Relaxed structures: P63/mmc Sr(10-11) on I4/mmm Ba2ZnN2(001)

4 cells of Sr(10-11) on 8 of Ba2ZnN2(001), with [11-2-3] along [010]; the film is strained by +1.0% and −0.6% in the plane and −0.1% along its normal. The learned potential PET-MAD placed the film on the substrate, for up to three pairs of terminations. DFT then relaxed up to 6 Å on each side of the interface, with the rest of the substrate held and the rest of the film rigid, and the same atoms of each slab alone.

The interface (Ba64N64Sr32Zn32), relaxed in r2SCAN+rVV10:
192
Lattice="-8.2916 0 0 -4.1458 -16.5831 0 0 0 50.4" pbc="T T F"
Ba -8.281 -12.439 7.295
Ba -4.135 -12.439 7.295
Ba -8.281 -8.293 7.295
Ba -4.135 -8.293 7.295
Ba -8.281 -4.147 7.295
Ba -4.135 -4.147 7.295
Ba -8.281 -0.002 7.295
Ba -4.135 -0.002 7.295
N -10.354 -14.513 7.682
N -6.208 -14.513 7.682
N -10.354 -10.367 7.682
N -6.208 -10.367 7.682
N -6.208 -6.221 7.682
N -2.063 -6.221 7.682
N -6.208 -2.075 7.682
N -2.063 -2.075 7.682
Zn -10.361 -14.51 9.487
Zn -6.216 -14.51 9.487
Zn -10.361 -10.364 9.487
Zn -6.216 -10.364 9.487
Zn -6.216 -6.219 9.487
Zn -2.07 -6.219 9.487
Zn -6.216 -2.073 9.487
Zn -2.07 -2.073 9.487
N -10.368 -14.505 11.305
N -6.223 -14.505 11.305
N -10.368 -10.359 11.305
N -6.223 -10.359 11.305
N -6.223 -6.213 11.305
N -2.077 -6.213 11.305
N -6.223 -2.067 11.305
N -2.077 -2.067 11.305
Ba -8.294 -12.438 11.445
Ba -4.149 -12.438 11.445
Ba -8.294 -8.293 11.445
Ba -4.149 -8.293 11.445
Ba -8.294 -4.147 11.445
Ba -4.149 -4.147 11.445
Ba -4.149 -0.001 11.445
Ba -0.003 -0.001 11.445
Ba -10.364 -14.51 13.879
Ba -6.219 -14.51 13.879
Ba -10.364 -10.364 13.879
Ba -6.219 -10.364 13.879
Ba -6.219 -6.219 13.879
Ba -2.073 -6.219 13.879
Ba -6.219 -2.073 13.879
Ba -2.073 -2.073 13.879
N -8.291 -12.437 14.061
N -4.146 -12.437 14.061
N -8.291 -8.291 14.061
N -4.146 -8.291 14.061
N -8.291 -4.146 14.061
N -4.146 -4.146 14.061
N -4.146 0 14.061
N 0 0 14.061
Zn -8.291 -12.437 15.885
Zn -4.146 -12.437 15.885
Zn -8.291 -8.291 15.885
Zn -4.146 -8.291 15.885
Zn -8.291 -4.146 15.885
Zn -4.146 -4.146 15.885
Zn -4.146 0 15.885
Zn 0 0 15.885
N -8.291 -12.437 17.709
N -4.146 -12.437 17.709
N -8.291 -8.291 17.709
N -4.146 -8.291 17.709
N -8.291 -4.146 17.709
N -4.146 -4.146 17.709
N -4.146 0 17.709
N 0 0 17.709
Ba -10.364 -14.51 17.891
Ba -6.219 -14.51 17.891
Ba -10.364 -10.364 17.891
Ba -6.219 -10.364 17.891
Ba -6.219 -6.219 17.891
Ba -2.073 -6.219 17.891
Ba -6.219 -2.073 17.891
Ba -2.073 -2.073 17.891
Ba -8.291 -12.437 20.336
Ba -4.146 -12.437 20.336
Ba -8.291 -8.291 20.336
Ba -4.146 -8.291 20.336
Ba -8.291 -4.146 20.336
Ba -4.146 -4.146 20.336
Ba -4.146 0 20.336
Ba 0 0 20.336
N -10.364 -14.51 20.518
N -6.219 -14.51 20.518
N -10.364 -10.364 20.518
N -6.219 -10.364 20.518
N -6.219 -6.219 20.518
N -2.073 -6.219 20.518
N -6.219 -2.073 20.518
N -2.073 -2.073 20.518
Zn -10.364 -14.51 22.342
Zn -6.219 -14.51 22.342
Zn -10.364 -10.364 22.342
Zn -6.219 -10.364 22.342
Zn -6.219 -6.219 22.342
Zn -2.073 -6.219 22.342
Zn -6.219 -2.073 22.342
Zn -2.073 -2.073 22.342
N -10.364 -14.51 24.166
N -6.219 -14.51 24.166
N -10.364 -10.364 24.166
N -6.219 -10.364 24.166
N -6.219 -6.219 24.166
N -2.073 -6.219 24.166
N -6.219 -2.073 24.166
N -2.073 -2.073 24.166
Ba -8.292 -12.437 24.348
Ba -4.146 -12.437 24.348
Ba -8.292 -8.292 24.348
Ba -4.146 -8.292 24.348
Ba -8.292 -4.146 24.348
Ba -4.146 -4.146 24.348
Ba -4.146 0 24.348
Ba 0 0 24.348
Ba -10.367 -14.507 26.774
Ba -6.222 -14.508 26.769
Ba -10.366 -10.361 26.769
Ba -6.222 -10.363 26.768
Ba -6.217 -6.215 26.77
Ba -2.07 -6.214 26.766
Ba -6.216 -2.069 26.774
Ba -2.07 -2.07 26.768
N -8.292 -16.58 27.027
N -4.146 -16.577 27.015
N -8.295 -12.434 27.033
N -4.149 -12.433 27.006
N -8.292 -8.286 27.023
N -4.146 -8.288 27.002
N -8.288 -4.138 27.02
N -4.143 -4.141 27.022
Zn -12.434 -16.576 28.822
Zn -8.295 -16.576 28.835
Zn -8.321 -12.428 28.842
Zn -4.177 -12.438 28.813
Zn -8.289 -8.283 28.83
Zn -4.148 -8.286 28.808
Zn -8.258 -4.133 28.827
Zn -4.119 -4.136 28.829
Ba -2.031 -6.205 30.542
Ba -10.398 -14.508 30.586
Ba -6.273 -14.502 30.555
Ba -10.405 -10.37 30.558
Ba -6.264 -10.354 30.563
Ba -6.176 -6.196 30.575
Ba -6.167 -2.057 30.592
Ba -2.035 -2.057 30.553
N -8.289 -16.571 30.691
N -4.148 -16.576 30.671
N -8.343 -12.418 30.701
N -4.207 -12.44 30.66
N -8.289 -8.278 30.684
N -4.147 -8.286 30.654
N -8.237 -4.133 30.679
N -4.086 -4.136 30.683
Sr -8.263 -16.554 33.148
Sr -4.331 -12.489 33.07
Sr -8.312 -8.259 33.111
Sr -4.119 -8.301 33.052
Sr -8.15 -4.122 33.109
Sr -3.929 -4.129 33.119
Sr -0.03 -0.01 33.1
Sr -8.463 -12.397 33.157
Sr -10.642 -14.764 36.211
Sr -3.121 -10.53 36.221
Sr -6.015 -2.311 36.229
Sr -5.3 -6.376 36.286
Sr -6.473 -14.138 36.532
Sr -9.403 -6.044 36.465
Sr -1.811 -1.769 36.479
Sr -7.33 -10.025 36.647
Sr -9.62 -12.634 39.445
Sr -2.365 -8.489 39.445
Sr -3.401 -4.343 39.445
Sr -4.438 -0.197 39.445
Sr -4.442 -15.644 39.95
Sr -5.478 -11.498 39.95
Sr -6.514 -7.353 39.95
Sr -7.551 -3.207 39.95
Sr -7.36 -14.249 42.679
Sr -8.396 -10.103 42.679
Sr -9.433 -5.957 42.679
Sr -2.178 -1.812 42.679
Sr -11.517 -13.098 43.14
Sr -4.262 -8.952 43.14
Sr -5.299 -4.806 43.14
Sr -6.335 -0.661 43.14

The strained slab of P63/mmc Sr(10-11) alone (Sr32), relaxed in r2SCAN+rVV10:
32
Lattice="-8.2916 0 0 -4.1458 -16.5831 0 0 0 24" pbc="T T F"
Sr -4.768 -13.559 6.91
Sr -5.791 -9.412 6.912
Sr -6.826 -5.266 6.924
Sr -7.868 -1.119 6.913
Sr -7.876 -16.574 7.365
Sr -8.922 -12.428 7.356
Sr -9.944 -8.278 7.367
Sr -2.692 -4.135 7.365
Sr -10.8 -15.156 10.109
Sr -3.539 -11.014 10.108
Sr -4.58 -6.871 10.104
Sr -5.613 -2.716 10.111
Sr -6.668 -14.034 10.599
Sr -7.696 -9.888 10.598
Sr -8.737 -5.742 10.608
Sr -1.478 -1.594 10.601
Sr -9.597 -12.625 13.395
Sr -2.342 -8.479 13.395
Sr -3.378 -4.334 13.395
Sr -4.415 -0.188 13.395
Sr -4.418 -15.635 13.9
Sr -5.455 -11.489 13.9
Sr -6.491 -7.344 13.9
Sr -7.528 -3.198 13.9
Sr -7.336 -14.24 16.629
Sr -8.373 -10.094 16.629
Sr -9.409 -5.948 16.629
Sr -2.154 -1.802 16.629
Sr -11.494 -13.089 17.09
Sr -4.239 -8.943 17.09
Sr -5.275 -4.797 17.09
Sr -6.312 -0.652 17.09
